Relaxed structures from a DFT study of Ga on Zn's site at the intrinsic stacking fault on (111) in ZnTe (F-43m)

They can include metastable forms and reference structures, such as a clean host or a free molecule. Learned potentials proposed many of the starting structures, and made any amorphous part.

A guest at one site (GaTe96Zn95, charge +1), relaxed in r2SCAN:
192
Lattice="12.9704 -7.4884 0 0 14.9769 0 0 0 28.2747" pbc="T T T"
Te 6.485 -3.744 2.628
Te 10.807 -3.743 2.626
Te 0 0 2.626
Te 4.324 0 2.626
Te 8.647 0 2.628
Te 2.162 3.744 2.626
Te 6.487 3.745 2.626
Te 10.808 3.744 2.628
Te 0 7.488 2.628
Te 4.323 7.488 2.628
Te 8.647 7.488 2.628
Te 2.162 11.231 2.626
Zn 8.647 -4.993 3.504
Zn 12.969 -4.992 3.498
Zn 6.485 -1.248 3.503
Zn 10.809 -1.248 3.504
Zn 4.325 2.497 3.498
Zn 8.647 2.496 3.504
Zn 2.162 6.24 3.503
Zn 6.485 6.24 3.504
Zn 10.809 6.24 3.503
Zn 0 9.985 3.504
Zn 4.324 9.985 3.504
Zn 2.162 13.727 3.498
Te 8.647 -4.993 6.158
Te 12.967 -4.991 6.153
Te 6.486 -1.249 6.156
Te 10.809 -1.248 6.158
Te 4.327 2.498 6.153
Te 8.646 2.495 6.158
Te 2.162 6.241 6.156
Te 6.484 6.24 6.158
Te 10.808 6.24 6.156
Te -0.001 9.985 6.158
Te 4.324 9.985 6.158
Te 2.162 13.725 6.153
Zn 4.325 -2.495 7.028
Zn 8.648 -2.497 7.03
Zn 2.162 1.248 6.999
Zn 6.485 1.246 7.028
Zn 10.809 1.248 7.033
Zn 0.002 4.994 7.028
Zn 4.322 4.994 7.029
Zn 8.646 4.992 7.029
Zn 12.968 4.993 7.028
Zn 2.162 8.738 7.03
Zn 6.485 8.736 7.033
Zn 10.808 8.734 7.028
Te 10.807 -6.24 9.688
Te 8.646 -2.496 9.684
Te 2.161 1.248 9.666
Te 6.487 1.248 9.688
Te 10.808 1.248 9.688
Te -0.001 4.993 9.688
Te 4.324 4.994 9.688
Te 8.647 4.992 9.684
Te 2.162 8.736 9.684
Te 6.485 8.736 9.688
Te -0.001 12.479 9.688
Te 4.324 12.479 9.688
Zn 0.006 0.003 10.525
Zn 4.317 0.003 10.525
Zn 2.162 3.737 10.526
Zn 6.489 -3.745 10.569
Zn 10.806 -3.743 10.562
Zn 8.65 -0.003 10.569
Zn 6.488 3.746 10.562
Zn 10.805 3.743 10.569
Zn 0.001 7.492 10.569
Zn 4.323 7.492 10.569
Zn 8.644 7.486 10.569
Zn 2.162 11.229 10.562
Te 6.478 -3.737 13.232
Te 10.795 -3.737 13.226
Te 4.324 -0.001 13.234
Te 8.637 0.002 13.231
Te 2.161 3.746 13.234
Te 6.498 3.752 13.226
Te 10.815 3.751 13.231
Te 0.002 7.479 13.231
Te 4.321 7.479 13.231
Te 8.656 7.491 13.232
Te 12.969 7.487 13.233
Te 2.162 11.217 13.226
Zn 8.635 -2.49 14.14
Ga 2.161 1.248 14.126
Zn 10.808 1.248 14.132
Zn 8.658 4.999 14.14
Zn 2.161 8.723 14.14
Zn 6.485 8.736 14.132
Zn 10.78 -6.206 14.153
Zn 12.926 -2.488 14.153
Zn 6.514 1.282 14.153
Zn 4.368 5 14.153
Zn 0.015 12.438 14.153
Zn 4.308 12.438 14.153
Te 10.799 -6.234 16.791
Te 8.646 -2.495 16.787
Te 12.96 -2.491 16.791
Te 2.162 1.248 16.783
Te 10.809 1.248 16.781
Te 6.495 1.255 16.791
Te 4.335 4.998 16.791
Te 8.649 4.993 16.787
Te 2.162 8.735 16.787
Te 6.485 8.737 16.781
Te 0.001 12.469 16.791
Te 4.323 12.469 16.791
Zn 10.8 -3.739 17.693
Zn 4.366 -0.024 17.675
Zn 8.658 -0.004 17.685
Zn 12.969 0.011 17.685
Zn 6.494 3.749 17.693
Zn 10.8 3.737 17.685
Zn 2.162 3.793 17.675
Zn 4.326 7.5 17.685
Zn 8.636 7.484 17.685
Zn 12.929 7.465 17.674
Zn 2.162 11.223 17.693
Zn 6.494 11.226 17.685
Te 10.805 -3.742 20.325
Te 0.006 0.003 20.307
Te 4.318 0.003 20.307
Te 8.647 0.002 20.32
Te 12.969 -0.001 20.32
Te 2.162 3.737 20.307
Te 6.489 3.747 20.325
Te 10.811 3.743 20.32
Te 4.325 7.487 20.32
Te 8.648 7.491 20.32
Te 2.162 11.228 20.325
Te 6.483 11.232 20.32
Zn 8.644 -4.992 21.21
Zn 12.966 -4.99 21.203
Zn 6.485 -1.248 21.2
Zn 10.807 -1.245 21.21
Zn 4.328 2.499 21.204
Zn 8.651 2.497 21.21
Zn 2.162 6.24 21.2
Zn 6.487 6.243 21.21
Zn 10.809 6.241 21.2
Zn -0.001 9.982 21.21
Zn 4.325 9.982 21.21
Zn 2.162 13.724 21.203
Te 8.646 -4.992 23.849
Te 2.162 -1.247 23.843
Te 6.482 -1.246 23.841
Te 10.808 -1.247 23.849
Te 0.001 2.496 23.843
Te 4.323 2.496 23.843
Te 8.648 2.497 23.849
Te 2.162 6.237 23.841
Te 6.487 6.241 23.849
Te 10.812 6.242 23.841
Te 0 9.983 23.849
Te 4.324 9.983 23.849
Zn 10.809 -6.24 24.729
Zn 4.323 -2.496 24.729
Zn 8.644 -2.494 24.729
Zn 2.162 1.248 24.729
Zn 6.485 1.249 24.729
Zn 10.809 1.248 24.734
Zn 0 4.992 24.729
Zn 4.324 4.992 24.729
Zn 8.65 4.994 24.729
Zn 2.162 8.733 24.729
Zn 6.485 8.737 24.734
Zn 0.001 12.481 24.729
Te 10.809 -6.24 27.373
Te 4.323 -2.496 27.373
Te 8.645 -2.495 27.373
Te 2.162 1.248 27.372
Te 6.485 1.248 27.373
Te 10.809 1.248 27.377
Te 0 4.992 27.373
Te 4.324 4.992 27.373
Te 8.649 4.993 27.373
Te 2.162 8.734 27.373
Te 6.485 8.736 27.377
Te 0 12.481 27.373
Zn 6.485 -3.744 28.254
Zn 10.807 -3.743 28.251
Zn 0 0 28.252
Zn 4.324 0 28.252
Zn 8.646 0 28.254
Zn 2.162 3.744 28.252
Zn 6.487 3.745 28.251
Zn 10.809 3.745 28.254
Zn 0 7.488 28.254
Zn 4.324 7.488 28.254
Zn 8.648 7.489 28.254
Zn 2.162 11.231 28.251

A guest at one site (GaTe96Zn95, charge +1), relaxed in r2SCAN:
192
Lattice="12.9704 -7.4884 0 0 14.9769 0 0 0 28.2747" pbc="T T T"
Te 6.489 -3.747 2.629
Te 10.807 -3.742 2.626
Te 0 0 2.624
Te 4.326 0 2.626
Te 8.647 0 2.624
Te 2.163 3.746 2.626
Te 6.481 3.742 2.629
Te 10.807 3.742 2.626
Te 0 7.493 2.629
Te 4.323 7.488 2.624
Te 8.644 7.488 2.626
Te 2.163 11.23 2.626
Zn 8.651 -4.995 3.504
Zn 6.488 -1.25 3.499
Zn 2.164 -1.249 3.486
Zn 10.809 -1.245 3.499
Zn 0 2.498 3.486
Zn 4.319 2.493 3.505
Zn 8.644 2.494 3.499
Zn 2.161 6.244 3.499
Zn 6.482 6.238 3.499
Zn 10.807 6.239 3.486
Zn 0 9.989 3.504
Zn 4.327 9.983 3.499
Te 2.171 -1.254 6.148
Te 0 2.507 6.148
Te 10.798 6.235 6.148
Te 8.652 -4.995 6.167
Te 6.491 -1.251 6.155
Te 10.808 -1.242 6.155
Te 4.318 2.493 6.167
Te 8.641 2.492 6.155
Te 2.162 6.247 6.155
Te 6.479 6.237 6.155
Te 0 9.99 6.167
Te 4.329 9.981 6.155
Zn 10.822 -6.249 6.992
Zn 4.337 -2.504 7.027
Zn 8.653 -2.494 7.035
Zn 2.147 1.24 6.992
Zn 6.484 1.241 7.035
Zn 10.803 1.253 7.035
Zn 0 5.007 7.027
Zn 4.316 4.994 7.035
Zn 8.633 4.984 7.027
Zn 2.167 8.741 7.035
Zn 6.486 8.729 7.035
Zn 0 12.497 6.991
Te 10.805 -6.239 9.689
Te 4.336 -2.504 9.681
Te 8.654 -2.501 9.688
Te 2.165 1.25 9.689
Te 6.477 1.244 9.688
Te 10.81 1.257 9.688
Te 0 5.007 9.681
Te 4.316 4.987 9.688
Te 8.634 4.985 9.681
Te 2.161 8.745 9.688
Te 6.493 8.733 9.688
Te 0 12.477 9.688
Zn 6.497 -3.751 10.59
Zn 10.824 -3.702 10.604
Ga 0 0 10.58
Zn 4.353 -0.034 10.604
Zn 8.647 0 10.586
Zn 6.473 3.737 10.59
Zn 10.764 3.736 10.605
Zn 2.146 3.786 10.604
Zn 0 7.502 10.59
Zn 4.323 7.488 10.586
Zn 8.617 7.454 10.604
Zn 2.205 11.225 10.604
Te 6.487 -3.745 13.238
Te 10.809 -3.732 13.243
Te 0 0 13.238
Te 4.334 -0.007 13.243
Te 8.647 0 13.236
Te 6.484 3.743 13.238
Te 10.798 3.739 13.243
Te 2.162 3.756 13.243
Te 0 7.49 13.238
Te 4.324 7.488 13.236
Te 8.637 7.482 13.243
Te 2.173 11.227 13.243
Zn 10.767 -6.216 14.133
Zn 8.638 -2.49 14.143
Zn 10.808 1.236 14.143
Zn 2.204 1.273 14.134
Zn 6.496 1.253 14.143
Zn 4.333 4.999 14.143
Zn 2.163 8.725 14.143
Zn 6.475 8.741 14.143
Zn 0.001 12.431 14.133
Zn 4.332 -2.501 14.15
Zn 0 5.002 14.15
Zn 8.639 4.987 14.15
Te 10.813 -6.242 16.774
Te 4.326 -2.497 16.791
Te 8.648 -2.496 16.787
Te 2.16 1.246 16.775
Te 6.487 1.248 16.787
Te 10.81 1.248 16.787
Te 0.001 4.995 16.791
Te 4.325 4.993 16.787
Te 8.646 4.991 16.791
Te 2.163 8.736 16.787
Te 6.486 8.737 16.787
Te 0.001 12.485 16.774
Zn 6.489 -3.746 17.681
Zn 10.81 -3.743 17.675
Zn 0.001 0 17.677
Zn 4.326 0 17.675
Zn 8.648 0 17.68
Zn 2.163 3.746 17.675
Zn 6.484 3.743 17.682
Zn 10.809 3.743 17.675
Zn 0.001 7.492 17.681
Zn 4.325 7.489 17.68
Zn 8.647 7.488 17.675
Zn 2.164 11.232 17.675
Te 6.486 -3.744 20.319
Te 10.809 -3.747 20.314
Te 0.001 0 20.313
Te 4.323 0.002 20.314
Te 8.648 0 20.318
Te 2.163 3.742 20.314
Te 6.487 3.744 20.319
Te 10.812 3.745 20.314
Te 0.001 7.488 20.319
Te 4.324 7.488 20.318
Te 8.65 7.49 20.314
Te 2.16 11.233 20.314
Zn 8.647 -4.992 21.2
Zn 2.163 -1.249 21.199
Zn 6.485 -1.247 21.199
Zn 10.809 -1.25 21.199
Zn 0.001 2.497 21.199
Zn 4.325 2.496 21.201
Zn 8.65 2.497 21.199
Zn 2.163 6.239 21.199
Zn 6.487 6.241 21.199
Zn 10.809 6.24 21.199
Zn 0.001 9.984 21.201
Zn 4.323 9.985 21.199
Te 8.648 -4.992 23.844
Te 2.162 -1.248 23.843
Te 6.485 -1.248 23.844
Te 10.809 -1.249 23.843
Te 0.001 2.496 23.843
Te 4.324 2.496 23.844
Te 8.649 2.497 23.844
Te 2.162 6.239 23.844
Te 6.487 6.241 23.843
Te 10.809 6.24 23.843
Te 0.001 9.984 23.844
Te 4.323 9.985 23.843
Zn 10.809 -6.241 24.723
Zn 4.324 -2.496 24.725
Zn 8.647 -2.496 24.723
Zn 2.162 1.248 24.723
Zn 6.487 1.249 24.723
Zn 10.81 1.247 24.723
Zn 0.001 4.992 24.725
Zn 4.325 4.992 24.723
Zn 8.648 4.992 24.725
Zn 2.162 8.736 24.723
Zn 6.485 8.737 24.723
Zn 0.001 12.481 24.723
Te 10.808 -6.24 27.372
Te 4.325 -2.497 27.374
Te 8.647 -2.496 27.371
Te 2.162 1.248 27.372
Te 6.486 1.248 27.371
Te 10.809 1.247 27.371
Te 0 4.993 27.374
Te 4.324 4.992 27.371
Te 8.646 4.991 27.374
Te 2.162 8.736 27.371
Te 6.485 8.737 27.371
Te 0 12.48 27.372
Zn 6.487 -3.745 28.25
Zn 10.808 -3.744 28.247
Zn 0 0 28.244
Zn 4.325 0 28.247
Zn 8.647 0 28.246
Zn 2.163 3.745 28.247
Zn 6.484 3.743 28.25
Zn 10.809 3.743 28.247
Zn 0 7.49 28.25
Zn 4.324 7.488 28.247
Zn 8.646 7.489 28.247
Zn 2.162 11.232 28.247

A guest at one site (GaTe96Zn95, charge +1), relaxed in r2SCAN:
192
Lattice="12.9704 -7.4884 0 0 14.9769 0 0 0 28.2747" pbc="T T T"
Te 6.484 -3.743 2.628
Te 10.809 -3.745 2.629
Te 0 0 2.628
Te 4.324 0 2.628
Te 8.647 0 2.632
Te 2.162 3.744 2.629
Te 6.487 3.745 2.628
Te 10.809 3.744 2.629
Te 0 7.486 2.628
Te 4.324 7.488 2.632
Te 8.647 7.489 2.629
Te 2.162 11.233 2.628
Zn 8.646 -4.992 3.507
Zn 2.162 -1.248 3.508
Zn 6.485 -1.248 3.51
Zn 10.809 -1.249 3.51
Zn 0 2.496 3.508
Zn 4.325 2.497 3.507
Zn 8.648 2.496 3.51
Zn 2.162 6.24 3.51
Zn 6.486 6.24 3.51
Zn 10.809 6.24 3.508
Zn 0 9.983 3.507
Zn 4.323 9.985 3.51
Te 8.646 -4.992 6.156
Te 2.162 -1.249 6.157
Te 6.485 -1.248 6.159
Te 10.809 -1.248 6.159
Te 0 2.496 6.157
Te 4.325 2.497 6.156
Te 8.647 2.496 6.159
Te 2.162 6.24 6.159
Te 6.486 6.24 6.159
Te 10.809 6.24 6.157
Te 0 9.983 6.156
Te 4.324 9.985 6.159
Zn 10.808 -6.24 7.028
Zn 4.324 -2.496 7.034
Zn 8.648 -2.496 7.034
Zn 2.164 1.249 7.028
Zn 6.486 1.247 7.034
Zn 10.809 1.248 7.034
Zn 0 4.992 7.034
Zn 4.324 4.992 7.034
Zn 8.647 4.992 7.034
Zn 2.163 8.737 7.034
Zn 6.486 8.736 7.034
Zn 0 12.479 7.028
Te 10.806 -6.239 9.682
Te 4.324 -2.497 9.687
Te 8.648 -2.496 9.687
Te 2.165 1.25 9.682
Te 6.486 1.247 9.687
Te 10.809 1.248 9.687
Te 0 4.992 9.688
Te 4.323 4.992 9.687
Te 8.647 4.992 9.688
Te 2.163 8.736 9.687
Te 6.486 8.736 9.687
Te 0 12.477 9.682
Zn 0.001 0 10.534
Zn 6.487 -3.745 10.564
Zn 10.809 -3.744 10.564
Zn 4.324 -0.001 10.563
Zn 8.647 0 10.567
Zn 2.162 3.744 10.564
Zn 6.484 3.743 10.564
Zn 10.809 3.744 10.564
Zn 0.001 7.49 10.564
Zn 4.324 7.488 10.567
Zn 8.647 7.488 10.564
Zn 2.163 11.232 10.563
Te 6.486 -3.745 13.229
Te 10.809 -3.744 13.233
Te 0.001 -0.001 13.212
Te 4.325 -0.001 13.233
Te 8.647 0 13.232
Te 2.163 3.745 13.233
Te 6.485 3.744 13.229
Te 10.808 3.743 13.233
Te 0 7.488 13.229
Te 4.324 7.488 13.232
Te 8.646 7.488 13.233
Te 2.163 11.231 13.233
Zn 10.816 -6.245 14.077
Zn 4.326 -2.498 14.111
Zn 8.644 -2.495 14.117
Zn 2.156 1.244 14.076
Zn 10.81 1.244 14.117
Zn 6.489 1.25 14.117
Zn 0 4.995 14.111
Zn 4.328 4.993 14.117
Zn 8.645 4.991 14.112
Zn 2.161 8.732 14.117
Zn 6.483 8.739 14.117
Zn 0.001 12.487 14.076
Te 10.808 -6.24 16.782
Te 4.337 -2.504 16.774
Te 8.654 -2.502 16.778
Te 2.164 1.249 16.781
Te 6.477 1.245 16.778
Te 10.811 1.257 16.778
Te 0 5.008 16.774
Te 4.317 4.986 16.778
Te 8.634 4.985 16.774
Te 2.16 8.745 16.778
Te 6.495 8.734 16.778
Te 0.001 12.479 16.781
Zn 6.499 -3.752 17.681
Zn 10.824 -3.702 17.695
Ga 0.001 0 17.672
Zn 4.353 -0.034 17.695
Zn 8.648 0 17.674
Zn 6.473 3.737 17.681
Zn 10.765 3.736 17.695
Zn 2.147 3.787 17.695
Zn 0.001 7.503 17.681
Zn 4.324 7.488 17.674
Zn 8.619 7.454 17.695
Zn 2.207 11.224 17.694
Te 6.485 -3.744 20.319
Te 10.8 -3.738 20.324
Te 0 0 20.32
Te 4.333 0.004 20.324
Te 8.647 0 20.314
Te 6.487 3.745 20.319
Te 10.808 3.733 20.324
Te 2.171 3.75 20.324
Te 0 7.487 20.319
Te 4.324 7.488 20.314
Te 8.637 7.493 20.324
Te 2.163 11.222 20.324
Zn 8.638 -4.987 21.218
Zn 2.204 -1.273 21.206
Zn 6.496 -1.253 21.214
Zn 10.807 -1.236 21.214
Zn 0 2.546 21.206
Zn 4.333 2.501 21.218
Zn 8.638 2.489 21.214
Zn 6.474 6.236 21.214
Zn 10.765 6.215 21.207
Zn 2.164 6.252 21.214
Zn 0.001 9.974 21.218
Zn 4.333 9.977 21.214
Te 2.156 -1.245 23.84
Te 6.485 -1.247 23.85
Te 10.808 -1.249 23.85
Te 0 2.489 23.84
Te 8.649 2.495 23.85
Te 2.163 6.24 23.85
Te 6.486 6.242 23.85
Te 10.815 6.244 23.84
Te 4.322 9.984 23.85
Te 8.644 -4.991 23.852
Te 4.326 2.498 23.852
Te 0 9.981 23.852
Zn 10.804 -6.238 24.735
Zn 4.324 -2.496 24.731
Zn 8.646 -2.494 24.74
Zn 6.488 1.248 24.74
Zn 10.808 1.246 24.74
Zn 2.167 1.251 24.735
Zn 0 4.992 24.731
Zn 4.325 4.994 24.74
Zn 8.647 4.992 24.731
Zn 2.163 8.734 24.74
Zn 6.483 8.737 24.74
Zn 0 12.475 24.735
Te 10.809 -6.241 27.374
Te 4.321 -2.495 27.372
Te 8.646 -2.496 27.379
Te 2.161 1.248 27.374
Te 6.486 1.249 27.379
Te 10.809 1.247 27.379
Te 0 4.989 27.372
Te 4.325 4.993 27.379
Te 8.65 4.994 27.372
Te 2.162 8.735 27.379
Te 6.485 8.737 27.379
Te 0 12.481 27.374
Zn 6.483 -3.743 28.259
Zn 10.809 -3.744 28.259
Zn 0 0 28.259
Zn 4.324 0 28.259
Zn 8.647 0 28.263
Zn 2.162 3.744 28.259
Zn 6.488 3.746 28.259
Zn 10.809 3.744 28.259
Zn 0 7.485 28.259
Zn 4.324 7.488 28.263
Zn 8.647 7.489 28.259
Zn 2.162 11.232 28.259

A guest at one site (GaTe96Zn95, charge +1), relaxed in r2SCAN:
192
Lattice="12.9704 -7.4884 0 0 14.9769 0 0 0 28.2747" pbc="T T T"
Zn 6.495 -3.751 -0.001
Zn 10.8 -3.739 0.002
Zn 8.658 -0.005 -0.001
Zn 6.495 3.749 0.003
Zn 10.8 3.737 -0.001
Zn -0.001 7.5 -0.001
Zn 4.326 7.5 -0.001
Zn 8.637 7.484 -0.001
Zn 2.162 11.222 0.003
Te 6.485 -3.745 2.635
Te 10.807 -3.743 2.637
Te 0.007 0.003 2.625
Te 4.318 0.003 2.626
Te 8.648 0.001 2.635
Te 2.163 3.737 2.626
Te 6.489 3.746 2.638
Te 10.811 3.743 2.635
Te 0 7.487 2.635
Te 4.325 7.488 2.636
Te 8.648 7.49 2.635
Te 2.163 11.23 2.638
Zn 8.646 -4.992 3.525
Zn 12.967 -4.99 3.521
Zn 6.486 -1.248 3.517
Zn 10.808 -1.246 3.525
Zn 4.329 2.499 3.521
Zn 8.65 2.496 3.525
Zn 2.163 6.24 3.517
Zn 6.487 6.242 3.525
Zn 10.81 6.24 3.517
Zn 0 9.982 3.525
Zn 4.325 9.983 3.525
Zn 2.163 13.724 3.521
Te 8.647 -4.992 6.164
Te 2.163 -1.247 6.16
Te 6.483 -1.246 6.158
Te 10.809 -1.248 6.164
Te 0.002 2.496 6.16
Te 4.324 2.496 6.16
Te 8.649 2.497 6.164
Te 2.163 6.237 6.158
Te 6.487 6.241 6.164
Te 10.813 6.242 6.158
Te 0.001 9.984 6.164
Te 4.324 9.984 6.164
Zn 10.809 -6.24 7.045
Zn 4.324 -2.496 7.045
Zn 8.645 -2.495 7.044
Zn 2.163 1.248 7.045
Zn 6.486 1.248 7.045
Zn 10.81 1.248 7.048
Zn 0.001 4.992 7.045
Zn 4.325 4.992 7.045
Zn 8.65 4.994 7.044
Zn 2.163 8.734 7.044
Zn 6.486 8.737 7.048
Zn 0.001 12.48 7.045
Te 10.81 -6.24 9.688
Te 4.324 -2.496 9.689
Te 8.647 -2.495 9.688
Te 2.163 1.248 9.689
Te 6.486 1.248 9.689
Te 10.809 1.248 9.691
Te 0.001 4.992 9.688
Te 4.324 4.992 9.688
Te 8.649 4.993 9.688
Te 2.163 8.735 9.688
Te 6.486 8.737 9.691
Te 0.001 12.481 9.688
Zn 6.486 -3.744 10.574
Zn 10.809 -3.744 10.572
Zn 0.001 0 10.573
Zn 4.324 0 10.574
Zn 8.647 0 10.574
Zn 2.163 3.744 10.573
Zn 6.487 3.745 10.572
Zn 10.809 3.745 10.574
Zn 0.001 7.488 10.574
Zn 4.324 7.488 10.575
Zn 8.648 7.488 10.574
Zn 2.163 11.232 10.572
Te 6.486 -3.744 13.232
Te 10.809 -3.744 13.23
Te 0 0 13.231
Te 4.324 0 13.232
Te 8.647 -0.001 13.232
Te 2.162 3.745 13.231
Te 6.485 3.744 13.23
Te 10.808 3.745 13.232
Te 0.001 7.489 13.232
Te 4.323 7.489 13.232
Te 8.647 7.487 13.232
Te 2.162 11.233 13.23
Zn 10.808 -6.24 14.115
Zn 4.323 -2.497 14.116
Zn 8.649 -2.497 14.119
Zn 2.162 1.248 14.113
Zn 6.486 1.248 14.116
Zn 10.809 1.248 14.115
Zn -0.001 4.992 14.116
Zn 4.324 4.992 14.116
Zn 8.645 4.991 14.119
Zn 2.162 8.738 14.119
Zn 6.485 8.736 14.115
Zn 0 12.48 14.116
Te 4.325 -2.498 16.778
Te 8.651 -2.499 16.78
Te 2.162 1.248 16.775
Te 6.488 1.248 16.778
Te 10.809 1.248 16.776
Te -0.001 4.995 16.777
Te 4.325 4.995 16.777
Te 8.642 4.99 16.781
Te 12.969 4.99 16.777
Te 2.162 8.742 16.781
Te 6.485 8.737 16.776
Te 10.806 8.736 16.777
Zn 4.325 -0.001 17.643
Zn 2.162 3.746 17.642
Zn 12.969 7.487 17.642
Zn 6.489 -3.746 17.655
Zn 10.813 -3.747 17.659
Zn 8.65 -0.002 17.654
Zn 6.481 3.742 17.66
Zn 10.805 3.743 17.655
Zn 0 7.492 17.654
Zn 4.323 7.492 17.655
Zn 8.644 7.486 17.654
Zn 2.162 11.238 17.66
Te 6.491 -3.748 20.308
Te 10.814 -3.747 20.319
Te 4.333 -0.006 20.303
Te 8.652 -0.003 20.308
Te 6.48 3.741 20.32
Te 10.803 3.74 20.308
Te 2.162 3.756 20.302
Te 0 7.495 20.308
Te 4.324 7.495 20.308
Te 8.641 7.485 20.308
Te 12.96 7.482 20.302
Te 2.162 11.239 20.32
Zn 2.162 -1.232 21.146
Zn 0.014 2.488 21.145
Zn 4.309 2.488 21.146
Zn 6.498 -1.256 21.181
Zn 10.815 -1.246 21.188
Zn 8.645 2.489 21.188
Zn 12.965 2.501 21.188
Zn 6.478 6.243 21.188
Zn 10.795 6.232 21.181
Zn 2.162 6.256 21.181
Zn 4.329 9.99 21.189
Zn 8.648 9.978 21.188
Te 8.655 -4.996 23.841
Te 12.968 -4.991 23.842
Te 6.498 -1.256 23.836
Te 10.816 -1.254 23.841
Te 4.327 2.498 23.843
Te 8.639 2.492 23.841
Te 6.478 6.235 23.841
Te 10.795 6.232 23.835
Te 2.162 6.256 23.835
Te 0.001 9.993 23.841
Te 4.323 9.993 23.841
Te 2.161 13.725 23.843
Zn 8.66 -2.504 24.738
Ga 2.162 1.248 24.731
Zn 10.809 1.248 24.734
Zn 8.634 4.984 24.738
Zn 6.486 8.737 24.734
Zn 2.162 8.751 24.738
Zn 4.367 -2.504 24.753
Zn 6.514 1.214 24.753
Zn 0.015 5.034 24.752
Zn 4.309 5.035 24.753
Zn 12.926 4.984 24.753
Zn 10.78 8.702 24.753
Te 10.8 -6.236 27.383
Te 8.647 -2.496 27.378
Te 12.962 -2.49 27.383
Te 2.162 1.248 27.38
Te 10.809 1.248 27.375
Te 6.495 1.252 27.384
Te 4.333 4.998 27.384
Te 8.649 4.993 27.378
Te 2.162 8.735 27.378
Te 6.486 8.736 27.375
Te -0.001 12.47 27.384
Te 4.325 12.47 27.384
Zn 4.366 -0.024 28.267
Zn 2.162 3.794 28.267
Zn 12.929 7.464 28.267
